Relaxed surfaces of Mg2TeSe (I-42d)

Miller indices refer to the conventional cell with roughly a = 6.2 Å, c = 12.3 Å. A slab's termination, or an adsorbate's site, needn't be the most stable one. Unless it was free, the lattice is the bulk crystal's, which may come from another functional.

A (102) slab (20 Mg, 10 Se and 10 Te atoms), relaxed in r2SCAN+rVV10:
40
Lattice="6.1898 0 0 0 17.4605 0 0 0 23.2886" pbc="T T F"
Te 0 13.028 6.964
Te 0.062 17.433 6.983
Se 0.053 4.413 7.288
Se 6.187 8.744 7.268
Mg 5.006 2.286 7.64
Mg 4.814 15.252 7.692
Mg 5.093 6.565 7.77
Mg 4.899 10.804 7.819
Mg 1.544 13.077 9.27
Mg 1.419 8.847 9.367
Se 2.977 15.242 9.44
Mg 1.415 17.316 9.403
Te 2.991 2.149 9.475
Mg 1.296 4.355 9.502
Te 2.977 6.557 9.498
Se 2.964 10.916 9.461
Mg 4.532 15.372 11.506
Mg 4.724 2.159 11.644
Mg 4.337 10.889 11.644
Te 6.097 13.061 11.554
Se 6.117 17.431 11.559
Se 6.117 4.348 11.73
Te 6.097 8.717 11.735
Mg 4.532 6.407 11.783
Te 2.991 2.169 13.814
Se 2.977 6.537 13.848
Se 2.964 10.862 13.827
Te 2.977 15.222 13.791
Mg 1.296 17.423 13.787
Mg 1.415 4.462 13.886
Mg 1.419 12.932 13.922
Mg 1.544 8.702 14.019
Mg 4.899 10.975 15.469
Mg 5.093 15.214 15.519
Mg 5.006 2.033 15.649
Mg 4.814 6.527 15.597
Se 6.187 13.034 16.021
Se 0.053 17.365 16.001
Te 0.062 4.346 16.306
Te 0 8.75 16.324

A (110) slab (12 Mg, 6 Se and 6 Te atoms), relaxed in r2SCAN+rVV10:
24
Lattice="7.5538 0 0 -2.4818 7.1345 0 0 0 25.5012" pbc="T T F"
Te 1.359 7.107 7.03
Se 6.313 3.555 7.188
Mg -1.012 5.98 7.681
Mg 4.104 2.569 7.813
Mg 0.021 2.811 9.261
Mg 2.378 6.213 9.445
Se 2.472 3.613 9.473
Te 7.461 0.061 9.556
Se 3.711 0.047 11.584
Mg 3.636 2.638 11.581
Te 6.249 3.615 11.614
Mg -1.22 6.388 11.854
Mg 2.557 6.388 13.647
Se 7.488 0.047 13.917
Mg -0.141 2.638 13.92
Te 2.472 3.615 13.887
Te 3.684 0.061 15.945
Se 6.249 3.613 16.028
Mg -1.399 6.213 16.056
Mg 3.798 2.811 16.24
Mg 0.327 2.569 17.688
Mg 2.765 5.98 17.82
Se 2.536 3.555 18.313
Te -2.418 7.107 18.471

A (101) slab (24 Mg, 12 Se and 12 Te atoms), relaxed in r2SCAN+rVV10 with the first 22 atoms held:
48
Lattice="7.5538 0 0 -2.4818 11.2928 0 0 0 30.911" pbc="T T F"
Mg 0.056 1.671 11.848
Mg 2.592 7.318 11.848
Te 5.018 1.139 12.69
Te 0 6.785 12.69
Mg 3.833 3.553 13.382
Mg -1.185 9.199 13.382
Te 1.241 2.835 14.073
Te 3.777 8.482 14.073
Mg -0.083 5.126 14.915
Mg 2.453 10.773 14.915
Se 5.018 4.532 15.455
Se 0 10.178 15.455
Mg 1.158 0.991 16.147
Mg 3.694 6.637 16.147
Se 6.259 0.582 16.838
Se 1.241 6.228 16.838
Mg 5.074 2.81 17.378
Mg 0.056 8.457 17.378
Te 2.482 2.278 18.221
Te 5.018 7.924 18.221
Mg 1.297 4.692 18.912
Mg 3.833 10.338 18.912
Te -2.23 10.908 7.192
Te 3.802 1.586 8.319
Te 5.753 6.952 8.253
Mg 3.839 8.913 8.256
Mg 6.527 1.652 8.393
Mg -0.69 9.348 9.034
Mg 2.619 3.556 9.708
Se 1.868 8.886 9.812
Se 0.078 3.395 9.922
Mg 6.212 5.558 10.543
Mg 1.238 11.275 10.603
Se 3.781 5.084 11.346
Se -1.213 10.727 11.289
Te 6.324 3.722 19.69
Te 1.236 9.577 19.682
Mg 5.225 6.222 20.359
Mg 2.163 0.504 20.48
Se 2.713 5.601 20.832
Mg 3.873 3.348 20.977
Se 4.868 11.111 21.1
Mg 1.333 7.603 21.854
Mg 2.518 11.055 22.23
Se -1.058 6.985 22.379
Se 3.269 1.527 22.493
Mg 5.032 8.956 22.546
Te 2.675 8.909 23.876

A (112) slab (12 Mg, 6 Se and 6 Te atoms), relaxed in r2SCAN+rVV10 with the first 12 atoms held:
24
Lattice="7.5538 0 0 0 8.7537 0 0 0 25.0218" pbc="T T F"
Mg 1.297 2.308 10.727
Mg 5.074 8.634 10.727
Mg 4.935 4.496 10.922
Mg 1.158 6.446 10.922
Te 2.482 0 11.717
Te 6.259 2.188 11.717
Se 2.482 4.377 11.717
Se 6.259 6.565 11.717
Mg 2.538 4.257 14.295
Mg 6.314 6.685 14.295
Mg 2.399 0.12 14.489
Mg 6.176 2.069 14.489
Mg 3.756 6.564 7.952
Se 5.079 0.014 8.144
Mg 0.132 0.112 8.054
Mg 3.691 2.186 8.058
Te 1.092 6.375 8.097
Se 1.225 2.32 8.176
Te 5.279 4.358 8.152
Se 3.728 2.181 15.213
Se 7.528 8.665 15.425
Te 7.493 4.41 15.468
Te 3.721 6.57 15.525
Mg 1.172 6.631 16.343

A (103) slab (24 Mg, 12 Se and 12 Te atoms), relaxed in r2SCAN+rVV10 with the first 18 atoms held:
48
Lattice="11.5623 0 0 3.3136 11.9278 0 0 0 24.5821" pbc="T T F"
Mg 4.954 0.405 10.581
Mg 6.611 6.369 10.581
Te 8.213 4.142 11.008
Te 9.87 10.106 11.008
Mg 10.825 5.023 11.342
Mg 12.482 10.987 11.342
Se 12.338 2.997 11.863
Se 13.994 8.961 11.863
Mg 3.206 3.752 12.291
Mg 4.863 9.716 12.291
Se 4.9 1.851 12.719
Se 6.556 7.815 12.719
Mg 7.24 2.807 13.24
Mg 8.897 8.771 13.24
Te 9.024 0.705 13.574
Te 10.681 6.669 13.574
Mg 11.546 1.786 14.001
Mg 13.202 7.75 14.001
Te 1.3 2.177 7.226
Te 3.286 8.838 7.351
Mg 3.522 11.512 7.777
Mg 3.699 3.005 8.328
Se 5.664 1.436 8.378
Se 7.48 7.356 8.418
Mg 5.739 9.087 8.449
Mg 7.897 2.143 9.191
Se 9.821 0.477 9.304
Se 11.577 6.312 9.279
Mg 9.725 7.939 9.315
Mg 2.249 7.463 9.663
Mg 0.488 1.702 9.783
Te 4.015 5.23 10.027
Te 5.635 11.311 10.14
Te 4.98 11.459 14.461
Te 3.307 5.45 14.552
Mg 4.401 0.597 14.785
Mg 5.987 6.427 14.927
Se 7.344 4.301 15.3
Mg 9.789 4.727 15.307
Se 8.994 10.334 15.267
Mg 11.471 10.775 15.357
Se 11.454 3.068 16.167
Mg 2.372 3.397 16.245
Se 12.965 9.007 16.207
Mg 3.795 9.582 16.159
Mg 6.906 10.584 16.832
Te 4.001 1.442 17.344
Te 5.784 8.139 17.254
